Relaxed structures: Fm-3m Ag(100) on P42/nmc ZrO2(001)

8 cells of Ag(100) on 5 of ZrO2(001), with [010] along [120]; the film is strained by −1.5% and −1.5% in the plane and +2.1% along its normal. The learned potential PET-MAD placed the film on the substrate, for up to three pairs of terminations. DFT then relaxed up to 6 Å on each side of the interface, with the rest of the substrate held and the rest of the film rigid, and the same atoms of each slab alone.

The strained slab of Fm-3m Ag(100) alone (Ag48), relaxed in r2SCAN+rVV10:
48
Lattice="3.5958 7.1917 0 -7.1917 3.5958 0 0 0 24" pbc="T T F"
Ag -2.772 2.694 6.812
Ag -0.075 3.593 6.812
Ag -6.368 4.492 6.812
Ag -3.671 5.391 6.812
Ag -0.974 6.29 6.812
Ag 1.723 7.189 6.812
Ag -4.57 8.088 6.812
Ag -1.873 8.987 6.812
Ag -0.973 1.794 8.867
Ag -4.568 3.592 8.867
Ag -1.871 4.491 8.867
Ag 0.825 5.39 8.867
Ag -5.467 6.289 8.867
Ag -2.77 7.188 8.867
Ag -0.074 8.087 8.867
Ag -3.669 9.885 8.867
Ag -2.769 2.693 10.958
Ag -0.072 3.592 10.958
Ag -6.365 4.491 10.958
Ag -3.668 5.39 10.958
Ag -0.971 6.289 10.958
Ag 1.726 7.188 10.958
Ag -4.567 8.087 10.958
Ag -1.87 8.986 10.958
Ag -0.97 1.795 13.042
Ag -4.566 3.593 13.042
Ag -1.869 4.492 13.042
Ag 0.828 5.39 13.042
Ag -5.464 6.289 13.042
Ag -2.768 7.188 13.042
Ag -0.071 8.087 13.042
Ag -3.667 9.885 13.042
Ag -2.771 2.692 15.134
Ag -0.074 3.59 15.134
Ag -6.367 4.489 15.134
Ag -3.67 5.388 15.134
Ag -0.973 6.287 15.134
Ag 1.724 7.186 15.134
Ag -4.569 8.085 15.134
Ag -1.872 8.984 15.134
Ag -0.974 1.794 17.188
Ag -4.57 3.592 17.188
Ag -1.873 4.49 17.188
Ag 0.824 5.389 17.188
Ag -5.469 6.288 17.188
Ag -2.772 7.187 17.188
Ag -0.075 8.086 17.188
Ag -3.671 9.884 17.188
